Relaxed structures from a DFT study of the aqueous cleavage of the Si-N bond of SiF3-NHSiH3 (a cluster model of silicon nitride) by H2PO4⁻; 3 further explicit waters

They can include metastable forms and fragments. Learned potentials proposed many of the starting structures.

The reactants' complex (3 F, 12 H, 1 N, 7 O, 1 P and 2 Si atoms, charge -1, singlet), relaxed in B3LYP-D4 in a continuum of water:
26
pbc="F F F"
F 1.709 1.109 -2.803
Si 1.578 -0.458 -2.517
F 0.39 -0.958 -3.453
F 2.923 -1.053 -3.14
N 1.382 -0.917 -0.936
Si 2.542 -1.155 0.339
O -3.137 -0.382 -2.049
P -2.173 -0.007 -0.973
O -1.159 1.075 -1.583
O -1.366 -1.119 -0.332
O -2.984 0.779 0.168
O -1.346 1.302 2.257
O -0.65 -1.289 2.234
O 0.26 2.325 0.285
H 0.38 -1 -0.653
H 2.372 -2.492 0.954
H 2.386 -0.125 1.396
H 3.893 -1.041 -0.26
H -0.577 1.528 -0.902
H -0.952 -1.291 1.284
H -2.442 1.009 0.971
H -1.644 1.689 3.094
H -1.243 -1.901 2.694
H -1.073 0.365 2.448
H 1.159 1.979 0.388
H -0.225 2.028 1.091

The products' complex (3 F, 12 H, 1 N, 7 O, 1 P and 2 Si atoms, charge -1, singlet), relaxed in B3LYP-D4 in a continuum of water:
26
pbc="F F F"
F 0.532 3.738 0.618
Si 0.614 2.14 0.961
F 2.271 2.352 1.383
F -1.034 1.994 0.536
N -1.593 -0.691 -0.186
Si -3.266 -1.365 -0.013
O 2.491 -0.773 0.43
P 2.254 0.205 -0.688
O 3.498 1.225 -0.798
O 2.036 -0.339 -2.067
O 1.01 1.131 -0.316
O 0.3 -1.93 1.46
O 0.253 1.559 2.472
O -0.495 -0.934 -2.754
H -1.526 0.315 0.061
H -3.657 -1.171 1.397
H -3.172 -2.792 -0.375
H -4.127 -0.608 -0.941
H -0.898 -1.187 0.435
H -1.221 -0.775 -1.169
H 0.362 -2.881 1.284
H 3.566 1.773 0.007
H 1.019 1.486 3.06
H -0.809 -0.232 -3.343
H 0.45 -0.698 -2.548
H 1.142 -1.541 1.094

An intermediate (3 F, 12 H, 1 N, 7 O, 1 P and 2 Si atoms, charge -1, singlet), relaxed in B3LYP-D4 in a continuum of water:
26
pbc="F F F"
F -0.181 -1.723 -0.881
Si 0.772 -1.08 0.409
F 1.643 -0.437 1.726
F -0.373 -1.62 1.457
N 2.133 -2.003 -0.075
Si 3.705 -2.008 0.648
O -0.037 2.766 -0.967
P 0.568 1.96 0.24
O 0.453 0.464 -0.213
O 1.927 2.45 0.555
O -0.389 2.121 1.48
O -2.225 1.927 -2.068
O -2.696 0.948 1.339
O -2.603 -0.531 -0.966
H 2.016 -2.591 -0.898
H 4.544 -2.936 -0.155
H 3.702 -2.494 2.052
H 4.357 -0.673 0.636
H -2.113 1.856 -3.028
H -2.806 0.361 2.103
H -1.296 1.659 1.417
H -2.404 1.005 -1.755
H -2.711 0.354 0.549
H -0.898 2.416 -1.385
H -3.318 -1.132 -1.225
H -1.772 -1.056 -0.996

An intermediate (3 F, 12 H, 1 N, 7 O, 1 P and 2 Si atoms, charge -1, singlet), relaxed in B3LYP-D4 in a continuum of water:
26
pbc="F F F"
F -2.532 0.46 -0.27
Si -1.188 0.218 0.725
F -1.846 -1.261 1.288
F -1.934 1.072 1.986
N -0.489 1.917 0.053
Si 1.015 2.561 0.804
O -0.382 -0.595 -0.649
P 0.897 -1.368 -1.023
O 0.482 -2.844 -1.398
O 1.765 -1.466 0.296
O 1.648 -0.777 -2.166
O 0.274 0.018 1.682
O 0.697 1.767 -2.654
O -1.219 -3.731 0.387
H -0.141 -3.265 -0.721
H 2.145 1.691 0.438
H 0.831 2.715 2.258
H 1.225 3.902 0.203
H 1.056 0.853 -2.551
H 0.127 -0.016 2.636
H -0.304 1.835 -0.965
H 1.301 -0.921 1.029
H 0.092 1.712 -3.409
H -1.241 2.611 0.134
H -0.799 -4.221 1.112
H -1.482 -2.867 0.777

An intermediate (3 F, 12 H, 1 N, 7 O, 1 P and 2 Si atoms, charge -1, singlet), relaxed in B3LYP-D4 in a continuum of water:
26
pbc="F F F"
F -0.025 2.763 0.442
Si 0.692 1.41 -0.105
F 0.278 1.803 -1.681
F 2.273 1.454 -0.489
N 1.231 1.058 1.724
Si 1.905 -0.584 2.083
O -1.146 -2.228 -0.621
P -1.469 -0.833 -0.167
O -2.176 -0.667 1.144
O -2.324 -0.049 -1.261
O -0.069 -0.047 -0.118
O -1.291 0.987 3.063
O -0.959 0.069 -3.535
O 0.089 -2.411 -3.013
H 0.37 1.171 2.308
H 0.765 -1.468 2.379
H 2.673 -1.046 0.911
H 2.785 -0.441 3.262
H -0.344 0.712 -3.138
H -1.896 -0.031 -2.171
H -1.793 1.813 3
H -1.675 0.395 2.362
H 1.046 -2.421 -2.86
H -0.496 -0.803 -3.455
H -0.319 -2.399 -2.106
H 1.876 1.793 2.039

An intermediate (3 F, 12 H, 1 N, 7 O, 1 P and 2 Si atoms, charge -1, singlet), relaxed in B3LYP-D4 in a continuum of water:
26
pbc="F F F"
F -1.153 -1.075 2.084
Si -1.185 -0.182 0.67
F -2.169 -1.32 -0.124
F -2.55 0.683 1.15
N -0.112 1.185 1.539
Si 0.118 2.807 0.785
O 0.281 -0.929 0.1
P 1.198 -1.005 -1.172
O 1.138 -2.526 -1.653
O 2.624 -0.717 -0.807
O 0.572 -0.11 -2.241
O -1.195 0.882 -0.867
O 2.704 0.397 1.677
O -1.425 -3.18 -1.972
H -0.511 1.309 2.477
H 0.835 3.625 1.79
H -1.197 3.406 0.497
H 0.955 2.641 -0.416
H 0.202 -2.841 -1.826
H -1.777 -2.566 -1.292
H -2.064 1.063 -1.258
H 0.841 0.799 1.703
H -0.506 0.534 -1.605
H 2.745 0.009 0.765
H -1.642 -4.069 -1.65
H 3.273 1.181 1.643
